Relaxed structures from a DFT study of Mg on Rh's site at the 1/2⟨110⟩ 60° dislocation in Rh (Fm-3m)

They can include metastable forms and reference structures, such as a clean host or a free molecule. Learned potentials proposed many of the starting structures, and made any amorphous part.

The defect in the dipole's cell (MgRh629), relaxed in PBEsol with the first 426 atoms held:
630
Lattice="40.6923 0 -0.6684 1.2043 26.2167 0.6924 0 0 8.0214" pbc="T T T"
Rh 39.639 9.877 -0.299
Rh 22.783 5.244 -0.15
Rh 38.204 7.618 -0.202
Rh 35.098 9.699 -0.171
Rh 36.579 11.949 -0.233
Rh 33.828 0.95 -0.06
Rh 30.61 3.037 -0.112
Rh 35.337 3.162 -0.056
Rh 27.461 5.187 -0.125
Rh 32.133 5.243 -0.098
Rh 36.815 5.379 -0.078
Rh 24.398 7.395 -0.107
Rh 29.011 7.377 -0.102
Rh 19.806 7.525 -0.113
Rh 33.62 7.463 -0.122
Rh 25.966 9.565 -0.075
Rh 30.534 9.587 -0.102
Rh 21.406 9.667 -0.066
Rh 32.038 11.811 -0.119
Rh 38.6 1.124 0.007
Rh 40.088 3.338 0.003
Rh 2.021 7.829 0.24
Rh 0.868 5.543 0.703
Rh 36.815 22.917 0.705
Rh 38.303 25.131 0.701
Rh 2.701 1.299 0.774
Rh 40.088 20.876 0.786
Rh 41.566 23.092 0.764
Rh 7.524 1.367 0.937
Rh 4.237 3.482 0.891
Rh 40.325 14.306 0.942
Rh 38.699 18.637 0.91
Rh 12.33 1.321 1.006
Rh 9.119 3.534 1.036
Rh 40.47 7.722 1.049
Rh 38.845 12.043 1.031
Rh 37.264 16.377 1.008
Rh 13.991 3.427 1.091
Rh 5.761 5.64 1.101
Rh 37.373 9.78 1.11
Rh 35.793 14.118 1.095
Rh 25.124 5.201 1.198
Rh 29.797 5.202 1.227
Rh 20.435 5.313 1.179
Rh 34.471 5.305 1.249
Rh 15.682 5.508 1.171
Rh 10.679 5.668 1.161
Rh 22.096 7.448 1.227
Rh 26.704 7.371 1.234
Rh 31.317 7.41 1.23
Rh 35.918 7.533 1.186
Rh 17.535 7.624 1.223
Rh 13.092 7.872 1.235
Rh 32.817 9.634 1.207
Rh 34.31 11.87 1.167
Rh 36.211 1.033 1.312
Rh 32.972 3.09 1.255
Rh 37.709 3.246 1.306
Rh 39.172 5.462 1.281
Rh 8.712 7.89 1.279
Rh 23.683 9.601 1.267
Rh 28.251 9.561 1.252
Rh 19.139 9.757 1.275
Rh 14.644 9.988 1.295
Rh 10.167 10.113 1.344
Rh 16.198 12.118 1.341
Rh 4.257 7.856 1.431
Rh 5.706 10.07 1.444
Rh 7.198 12.293 1.428
Rh 11.697 12.292 1.371
Rh 13.247 14.443 1.402
Rh 8.709 14.504 1.432
Rh 14.805 16.59 1.442
Rh 2.382 25.305 1.436
Rh 2.685 12.212 1.54
Rh 4.172 14.444 1.496
Rh 1.112 16.556 1.548
Rh 5.676 16.668 1.478
Rh 10.244 16.691 1.451
Rh 2.59 18.792 1.498
Rh 7.199 18.879 1.478
Rh 11.812 18.861 1.483
Rh 4.077 21.012 1.474
Rh 13.427 21.012 1.526
Rh 8.749 21.069 1.501
Rh 5.6 23.218 1.488
Rh 7.151 25.407 1.544
Rh 1.209 9.975 1.613
Rh 15.054 23.141 1.586
Rh 10.326 23.24 1.551
Rh 11.919 25.398 1.622
Rh 35.906 25.035 1.999
Rh 0.304 1.219 2.051
Rh 1.797 3.434 2.077
Rh 37.731 20.793 2.1
Rh 39.194 23.009 2.075
Rh 40.692 25.222 2.07
Rh 5.11 1.342 2.204
Rh 40.986 18.722 2.196
Rh 9.931 1.367 2.315
Rh 6.673 3.512 2.323
Rh 3.327 5.594 2.303
Rh 41.111 12.137 2.288
Rh 39.531 16.474 2.272
Rh 36.434 18.532 2.334
Rh 14.732 1.227 2.363
Rh 16.392 3.313 2.441
Rh 11.568 3.517 2.406
Rh 39.639 9.877 2.374
Rh 36.579 11.949 2.441
Rh 38.059 14.212 2.351
Rh 22.783 5.244 2.524
Rh 27.461 5.187 2.549
Rh 18.073 5.403 2.511
Rh 13.223 5.612 2.504
Rh 8.193 5.663 2.482
Rh 38.204 7.618 2.472
Rh 35.098 9.699 2.502
Rh 33.828 0.95 2.613
Rh 30.61 3.037 2.562
Rh 35.337 3.162 2.617
Rh 32.133 5.243 2.576
Rh 36.815 5.379 2.596
Rh 24.398 7.395 2.567
Rh 29.011 7.377 2.572
Rh 19.806 7.525 2.561
Rh 33.62 7.463 2.552
Rh 15.296 7.746 2.563
Rh 10.905 7.923 2.589
Rh 25.966 9.565 2.599
Rh 30.534 9.587 2.572
Rh 21.406 9.667 2.608
Rh 16.886 9.868 2.619
Rh 32.038 11.811 2.554
Rh 38.6 1.124 2.681
Rh 40.088 3.338 2.677
Rh 6.492 7.859 2.666
Rh 7.936 10.096 2.723
Rh 12.404 10.082 2.652
Rh 18.446 12.002 2.666
Rh 13.949 12.223 2.691
Rh 9.446 12.31 2.731
Rh 15.511 14.36 2.73
Rh 4.946 12.263 2.812
Rh 6.442 14.485 2.795
Rh 10.978 14.492 2.751
Rh 3.393 16.621 2.843
Rh 7.96 16.694 2.798
Rh 12.528 16.655 2.783
Rh 4.893 18.845 2.82
Rh 14.114 18.809 2.823
Rh 9.506 18.885 2.816
Rh 1.739 20.95 2.801
Rh 6.413 21.054 2.822
Rh 3.238 23.165 2.794
Rh 4.764 25.371 2.82
Rh 2.021 7.829 2.913
Rh 3.464 10.04 2.855
Rh 1.901 14.385 2.884
Rh 11.086 21.055 2.852
Rh 7.963 23.243 2.859
Rh 12.687 23.206 2.908
Rh 9.538 25.418 2.928
Rh 14.3 25.339 2.979
Rh 2.701 1.299 3.447
Rh 0.868 5.543 3.376
Rh 36.815 22.917 3.379
Rh 41.566 23.092 3.438
Rh 38.303 25.131 3.375
Rh 40.088 20.876 3.459
Rh 7.524 1.367 3.611
Rh 4.237 3.482 3.565
Rh 40.325 14.306 3.616
Rh 38.699 18.637 3.584
Rh 12.33 1.321 3.679
Rh 9.119 3.534 3.71
Rh 40.47 7.722 3.722
Rh 38.845 12.043 3.705
Rh 37.264 16.377 3.682
Rh 13.991 3.427 3.765
Rh 15.682 5.508 3.845
Rh 5.761 5.64 3.775
Rh 10.679 5.668 3.835
Rh 37.373 9.78 3.784
Rh 34.31 11.87 3.84
Rh 35.793 14.118 3.769
Rh 32.972 3.09 3.929
Rh 25.124 5.201 3.871
Rh 29.797 5.202 3.901
Rh 20.435 5.313 3.852
Rh 34.471 5.305 3.923
Rh 22.096 7.448 3.901
Rh 26.704 7.371 3.908
Rh 31.317 7.41 3.904
Rh 35.918 7.533 3.86
Rh 17.535 7.624 3.897
Rh 13.092 7.872 3.909
Rh 23.683 9.601 3.941
Rh 28.251 9.561 3.926
Rh 32.817 9.634 3.881
Rh 19.139 9.757 3.949
Rh 36.211 1.033 3.985
Rh 37.709 3.246 3.98
Rh 39.172 5.462 3.955
Rh 8.712 7.89 3.953
Rh 14.644 9.988 3.969
Rh 10.167 10.113 4.018
Rh 16.198 12.118 4.015
Rh 11.697 12.292 4.044
Rh 4.257 7.856 4.105
Rh 5.706 10.07 4.117
Rh 7.198 12.293 4.102
Rh 13.247 14.443 4.076
Rh 8.709 14.504 4.106
Rh 14.805 16.59 4.116
Rh 10.244 16.691 4.125
Rh 4.077 21.012 4.148
Rh 2.382 25.305 4.11
Rh 2.685 12.212 4.213
Rh 4.172 14.444 4.17
Rh 1.112 16.556 4.222
Rh 5.676 16.668 4.152
Rh 2.59 18.792 4.172
Rh 7.199 18.879 4.152
Rh 11.812 18.861 4.156
Rh 13.427 21.012 4.2
Rh 8.749 21.069 4.175
Rh 5.6 23.218 4.161
Rh 10.326 23.24 4.225
Rh 7.151 25.407 4.217
Rh 1.209 9.975 4.286
Rh 15.054 23.141 4.26
Rh 11.919 25.398 4.295
Rh 0.304 1.219 4.725
Rh 39.194 23.009 4.749
Rh 35.906 25.035 4.672
Rh 40.692 25.222 4.744
Rh 1.797 3.434 4.751
Rh 37.731 20.793 4.774
Rh 5.11 1.342 4.877
Rh 39.531 16.474 4.946
Rh 40.986 18.722 4.87
Rh 14.732 1.227 5.036
Rh 9.931 1.367 4.989
Rh 6.672 3.512 4.996
Rh 3.327 5.594 4.977
Rh 39.639 9.877 5.048
Rh 41.111 12.137 4.962
Rh 38.059 14.212 5.025
Rh 36.434 18.532 5.008
Rh 16.392 3.313 5.115
Rh 11.568 3.517 5.079
Rh 38.204 7.618 5.146
Rh 36.579 11.949 5.114
Rh 30.61 3.037 5.236
Rh 22.783 5.244 5.198
Rh 27.461 5.187 5.223
Rh 32.133 5.243 5.25
Rh 18.073 5.403 5.184
Rh 13.223 5.612 5.177
Rh 8.193 5.663 5.156
Rh 24.398 7.395 5.241
Rh 29.011 7.377 5.246
Rh 19.806 7.525 5.234
Rh 33.62 7.463 5.226
Rh 15.296 7.746 5.237
Rh 30.534 9.587 5.246
Rh 35.098 9.699 5.176
Rh 32.038 11.811 5.228
Rh 33.828 0.95 5.287
Rh 35.337 3.162 5.291
Rh 40.088 3.338 5.35
Rh 36.815 5.379 5.27
Rh 6.492 7.859 5.34
Rh 10.905 7.923 5.263
Rh 25.966 9.565 5.272
Rh 21.406 9.667 5.282
Rh 16.886 9.868 5.293
Rh 12.404 10.082 5.325
Rh 18.446 12.002 5.34
Rh 38.6 1.124 5.354
Rh 7.936 10.096 5.397
Rh 13.949 12.223 5.365
Rh 9.446 12.31 5.404
Rh 15.511 14.36 5.403
Rh 10.978 14.492 5.425
Rh 3.464 10.04 5.529
Rh 4.946 12.263 5.486
Rh 6.442 14.485 5.469
Rh 3.393 16.621 5.517
Rh 7.96 16.694 5.472
Rh 12.528 16.655 5.456
Rh 4.893 18.845 5.494
Rh 14.114 18.809 5.497
Rh 9.506 18.885 5.49
Rh 1.739 20.95 5.475
Rh 6.413 21.054 5.496
Rh 11.086 21.055 5.526
Rh 3.238 23.165 5.468
Rh 7.963 23.243 5.533
Rh 4.764 25.371 5.494
Rh 2.021 7.829 5.587
Rh 1.901 14.385 5.557
Rh 12.687 23.206 5.582
Rh 9.538 25.418 5.602
Rh 14.3 25.339 5.653
Rh 0.868 5.543 6.05
Rh 38.303 25.131 6.049
Rh 2.701 1.299 6.121
Rh 40.088 20.876 6.133
Rh 36.815 22.917 6.052
Rh 41.566 23.092 6.112
Rh 4.237 3.482 6.239
Rh 7.524 1.367 6.284
Rh 40.325 14.306 6.29
Rh 38.699 18.637 6.258
Rh 12.33 1.321 6.353
Rh 13.991 3.427 6.438
Rh 9.119 3.534 6.383
Rh 5.761 5.64 6.449
Rh 40.47 7.722 6.396
Rh 38.845 12.043 6.378
Rh 35.793 14.118 6.442
Rh 37.264 16.377 6.356
Rh 25.124 5.201 6.545
Rh 20.435 5.313 6.526
Rh 15.682 5.508 6.518
Rh 10.679 5.668 6.509
Rh 35.918 7.533 6.533
Rh 37.373 9.78 6.457
Rh 34.31 11.87 6.514
Rh 32.972 3.09 6.603
Rh 29.797 5.202 6.575
Rh 34.471 5.305 6.596
Rh 39.172 5.462 6.629
Rh 22.096 7.448 6.574
Rh 26.704 7.371 6.581
Rh 31.317 7.41 6.577
Rh 17.535 7.624 6.571
Rh 8.712 7.89 6.627
Rh 13.092 7.872 6.583
Rh 23.683 9.601 6.614
Rh 28.251 9.561 6.599
Rh 32.817 9.634 6.554
Rh 19.139 9.757 6.622
Rh 14.644 9.988 6.643
Rh 36.211 1.033 6.659
Rh 37.709 3.246 6.654
Rh 10.167 10.113 6.691
Rh 16.198 12.118 6.689
Rh 11.697 12.292 6.718
Rh 4.257 7.856 6.778
Rh 5.706 10.071 6.791
Rh 7.198 12.293 6.775
Rh 4.172 14.444 6.843
Rh 13.247 14.443 6.75
Rh 8.709 14.504 6.78
Rh 14.805 16.59 6.79
Rh 5.676 16.668 6.826
Rh 10.244 16.691 6.799
Rh 2.59 18.792 6.846
Rh 7.199 18.879 6.826
Rh 11.812 18.861 6.83
Rh 4.077 21.012 6.821
Rh 8.749 21.069 6.848
Rh 5.6 23.218 6.835
Rh 2.382 25.305 6.784
Rh 2.685 12.212 6.887
Rh 1.112 16.556 6.895
Rh 13.427 21.012 6.874
Rh 15.054 23.141 6.934
Rh 10.326 23.24 6.898
Rh 7.151 25.407 6.891
Rh 1.209 9.975 6.96
Rh 11.919 25.398 6.969
Rh 35.906 25.035 7.346
Rh 0.304 1.219 7.398
Rh 1.797 3.434 7.424
Rh 37.731 20.793 7.447
Rh 39.194 23.009 7.422
Rh 40.692 25.222 7.417
Rh 40.986 18.722 7.544
Rh 5.11 1.342 7.551
Rh 41.111 12.137 7.635
Rh 39.531 16.474 7.62
Rh 14.732 1.227 7.71
Rh 9.931 1.367 7.662
Rh 6.672 3.512 7.67
Rh 3.327 5.594 7.651
Rh 38.059 14.212 7.698
Rh 36.434 18.532 7.681
Rh 16.392 3.313 7.788
Rh 11.568 3.517 7.753
Rh 8.193 5.663 7.829
Rh 18.073 5.403 7.858
Rh 13.223 5.612 7.851
Rh 15.296 7.746 7.911
Rh 10.905 7.924 7.936
Rh 6.492 7.859 8.014
Rh 16.886 9.868 7.967
Rh 12.404 10.082 7.999
Rh 18.446 12.002 8.014
Rh 13.949 12.223 8.038
Rh 7.936 10.096 8.07
Rh 9.446 12.31 8.078
Rh 15.511 14.36 8.078
Rh 6.442 14.485 8.143
Rh 10.978 14.492 8.1
Rh 7.96 16.694 8.146
Rh 12.528 16.655 8.131
Rh 1.739 20.95 8.149
Rh 3.238 23.165 8.142
Rh 3.464 10.04 8.202
Rh 4.946 12.263 8.16
Rh 1.901 14.385 8.232
Rh 3.393 16.621 8.191
Rh 4.893 18.845 8.168
Rh 14.114 18.809 8.171
Rh 9.506 18.885 8.164
Rh 6.413 21.054 8.171
Rh 11.086 21.055 8.2
Rh 7.963 23.243 8.207
Rh 4.764 25.371 8.168
Rh 12.687 23.206 8.256
Rh 14.3 25.339 8.327
Rh 9.538 25.418 8.276
Rh 19.523 1.01 -0.282
Rh 29.055 0.845 -0.168
Rh 24.289 0.853 -0.244
Rh 25.885 3.015 -0.174
Rh 21.157 3.115 -0.21
Rh 33.527 14.041 -0.164
Rh 27.503 11.748 -0.057
Rh 29.015 13.96 -0.053
Rh 22.963 11.813 -0.027
Rh 24.514 13.961 0.004
Rh 26.049 16.142 0.031
Rh 23.144 18.401 0.139
Rh 27.506 18.382 0.096
Mg 25.493 20.57 0.201
Rh 30.459 20.613 0.278
Rh 27.125 22.737 0.349
Rh 22.23 22.829 0.283
Rh 23.878 24.933 0.373
Rh 28.708 24.901 0.445
Rh 31.975 22.773 0.489
Rh 33.511 24.957 0.603
Rh 35.345 20.713 0.673
Rh 17.129 1.119 1.041
Rh 26.67 0.836 1.124
Rh 21.909 0.919 1.072
Rh 23.524 3.049 1.143
Rh 18.781 3.207 1.115
Rh 34.191 18.426 1.135
Rh 31.447 0.887 1.23
Rh 28.248 3.012 1.191
Rh 31.266 13.991 1.237
Rh 32.749 16.213 1.192
Rh 25.233 11.761 1.297
Rh 29.769 11.77 1.254
Rh 20.7 11.896 1.319
Rh 26.768 13.936 1.315
Rh 28.275 16.159 1.326
Rh 22.261 14.031 1.358
Rh 17.765 14.255 1.383
Rh 23.806 16.163 1.395
Rh 19.328 16.391 1.429
Rh 29.723 18.393 1.381
Rh 25.315 18.292 1.465
Rh 20.925 18.52 1.485
Rh 16.406 18.731 1.489
Rh 18.125 20.855 1.539
Rh 22.899 20.638 1.556
Rh 28.057 20.593 1.581
Rh 19.813 22.948 1.608
Rh 24.618 22.744 1.662
Rh 29.545 22.745 1.735
Rh 26.277 24.881 1.736
Rh 21.476 25.031 1.689
Rh 16.685 25.249 1.659
Rh 32.896 20.663 1.754
Rh 31.106 24.915 1.851
Rh 34.416 22.823 1.974
Rh 24.292 0.857 2.429
Rh 19.52 1.013 2.391
Rh 35.003 16.279 2.437
Rh 29.058 0.848 2.508
Rh 25.885 3.015 2.499
Rh 21.157 3.114 2.465
Rh 33.527 14.041 2.51
Rh 27.503 11.748 2.617
Rh 22.963 11.812 2.647
Rh 29.015 13.961 2.621
Rh 30.507 16.184 2.604
Rh 31.959 18.396 2.613
Rh 24.513 13.956 2.677
Rh 20.013 14.141 2.708
Rh 26.051 16.114 2.705
Rh 21.57 16.272 2.753
Rh 17.073 16.499 2.775
Rh 23.13 18.385 2.81
Rh 27.5 18.374 2.767
Rh 18.678 18.632 2.825
Rh 25.537 20.572 2.88
Rh 20.491 20.753 2.888
Rh 15.769 20.943 2.872
Rh 17.425 23.053 2.935
Rh 30.475 20.617 2.956
Rh 27.079 22.707 3.006
Rh 22.209 22.829 2.963
Rh 19.076 25.144 3.008
Rh 23.872 24.94 3.054
Rh 28.685 24.884 3.117
Rh 31.981 22.779 3.162
Rh 35.343 20.712 3.348
Rh 33.511 24.958 3.277
Rh 21.914 0.908 3.746
Rh 17.128 1.119 3.715
Rh 26.672 0.834 3.797
Rh 23.522 3.05 3.816
Rh 18.78 3.206 3.789
Rh 34.192 18.426 3.808
Rh 31.447 0.886 3.904
Rh 28.247 3.012 3.865
Rh 29.77 11.77 3.928
Rh 31.267 13.991 3.91
Rh 32.749 16.213 3.866
Rh 25.234 11.761 3.971
Rh 20.7 11.896 3.993
Rh 26.766 13.947 3.992
Rh 22.26 14.033 4.032
Rh 28.279 16.164 3.999
Rh 17.766 14.255 4.057
Rh 23.809 16.167 4.069
Rh 19.328 16.39 4.103
Rh 25.314 18.314 4.125
Rh 29.725 18.396 4.053
Rh 20.921 18.516 4.158
Rh 16.407 18.731 4.162
Rh 22.979 20.644 4.219
Rh 28.029 20.593 4.242
Rh 18.131 20.855 4.213
Rh 24.643 22.721 4.326
Rh 19.809 22.952 4.282
Rh 16.685 25.249 4.332
Rh 32.883 20.662 4.425
Rh 29.541 22.741 4.408
Rh 26.279 24.882 4.412
Rh 21.467 25.035 4.361
Rh 31.101 24.913 4.523
Rh 34.416 22.822 4.646
Rh 24.293 0.857 5.105
Rh 19.521 1.012 5.067
Rh 21.157 3.115 5.136
Rh 35.003 16.279 5.11
Rh 29.057 0.847 5.18
Rh 25.885 3.015 5.173
Rh 33.527 14.041 5.184
Rh 27.503 11.749 5.29
Rh 22.963 11.812 5.32
Rh 29.015 13.962 5.294
Rh 30.507 16.182 5.278
Rh 31.96 18.392 5.287
Rh 24.512 13.957 5.353
Rh 20.013 14.14 5.382
Rh 26.051 16.121 5.372
Rh 21.569 16.271 5.428
Rh 17.073 16.499 5.448
Rh 27.499 18.376 5.446
Rh 23.127 18.386 5.486
Rh 18.678 18.632 5.5
Rh 20.491 20.754 5.545
Rh 15.77 20.942 5.544
Rh 25.539 20.56 5.555
Rh 30.478 20.614 5.626
Rh 22.213 22.832 5.628
Rh 17.425 23.053 5.609
Rh 27.071 22.704 5.705
Rh 23.869 24.944 5.714
Rh 19.077 25.143 5.684
Rh 31.983 22.778 5.839
Rh 28.683 24.883 5.791
Rh 35.346 20.712 6.021
Rh 33.512 24.958 5.95
Rh 21.908 0.92 6.42
Rh 17.129 1.119 6.389
Rh 26.668 0.836 6.47
Rh 23.524 3.049 6.49
Rh 28.247 3.012 6.539
Rh 18.78 3.207 6.463
Rh 32.749 16.213 6.541
Rh 34.192 18.426 6.483
Rh 31.448 0.886 6.578
Rh 25.233 11.76 6.645
Rh 29.769 11.77 6.601
Rh 31.267 13.991 6.584
Rh 20.699 11.896 6.667
Rh 26.767 13.937 6.666
Rh 22.26 14.031 6.706
Rh 17.765 14.255 6.731
Rh 23.806 16.163 6.743
Rh 28.275 16.161 6.673
Rh 29.726 18.392 6.723
Rh 19.328 16.391 6.777
Rh 25.311 18.285 6.783
Rh 20.925 18.521 6.834
Rh 16.406 18.731 6.836
Rh 22.887 20.636 6.881
Rh 28.057 20.588 6.903
Rh 18.125 20.855 6.887
Rh 24.622 22.746 6.99
Rh 19.812 22.948 6.956
Rh 21.476 25.031 7.035
Rh 16.685 25.249 7.006
Rh 32.895 20.662 7.101
Rh 29.545 22.743 7.079
Rh 26.274 24.878 7.087
Rh 31.108 24.915 7.195
Rh 34.415 22.823 7.321
Rh 35.003 16.279 7.784
Rh 30.506 16.182 7.952
Rh 31.956 18.397 7.962
Rh 20.014 14.141 8.056
Rh 21.569 16.273 8.101
Rh 17.074 16.5 8.122
Rh 18.68 18.635 8.173
Rh 20.503 20.756 8.228
Rh 15.773 20.943 8.219
Rh 17.427 23.053 8.283
Rh 19.077 25.143 8.357
